Relaxed surfaces of TiAl2O5 (Cmcm)

Miller indices refer to the conventional cell with roughly a = 3.6 Å, b = 9.4 Å, c = 9.7 Å. A slab's termination, or an adsorbate's site, needn't be the most stable one. Unless it was free, the lattice is the bulk crystal's, which may come from another functional.

A (011) slab (16 Al, 40 O and 8 Ti atoms), relaxed in r2SCAN:
64
Lattice="3.592 0 0 0 13.4492 0 0 0 28.3307" pbc="T T F"
O 0 9.875 7.504
O 1.796 12.251 7.83
Ti 1.796 10.494 7.994
Al 0 8.081 8.216
O 1.796 8.288 8.251
O 0 6.266 8.377
Al 1.796 0.22 8.897
O 1.796 2.1 8.938
O 0 0.433 9.176
Al 0 2.363 9.48
O 1.796 10.34 9.786
O 0 4.076 10.141
Ti 0 5.939 10.085
O 0 8.197 10.071
Al 1.796 8.452 10.321
O 1.796 6.48 10.746
O 1.796 13.019 10.756
Ti 0 0.072 11.3
O 0 1.914 11.279
Al 1.796 11.034 11.458
O 0 11.427 11.664
Al 0 3.614 12.005
O 1.796 9.231 11.954
O 1.796 3.783 12.44
O 0 5.512 12.382
Al 1.796 5.774 12.774
O 0 0.066 13.094
O 1.796 11.324 13.388
Al 0 11.656 13.619
O 1.796 7.366 13.707
Ti 1.796 9.18 13.796
O 0 2.803 14.045
O 0 9.73 14.286
Ti 1.796 3.353 14.534
O 1.796 5.167 14.624
Al 0 0.877 14.712
O 1.796 1.209 14.943
O 0 12.467 15.237
Al 1.796 6.758 15.557
O 0 7.021 15.949
O 1.796 8.749 15.891
Al 0 8.918 16.326
O 1.796 3.302 16.377
O 0 1.105 16.667
Al 1.796 1.499 16.872
Ti 0 12.461 17.031
O 0 10.618 17.052
O 1.796 6.053 17.585
O 1.796 12.962 17.575
Al 1.796 4.081 18.01
Ti 0 6.593 18.246
O 0 8.457 18.19
O 0 4.336 18.26
O 1.796 2.192 18.544
Al 0 10.169 18.851
O 0 12.1 19.154
O 1.796 10.433 19.393
Al 1.796 12.313 19.434
O 0 6.266 19.954
O 1.796 4.244 20.08
Al 0 4.451 20.115
Ti 1.796 2.038 20.337
O 1.796 0.282 20.501
O 0 2.658 20.826
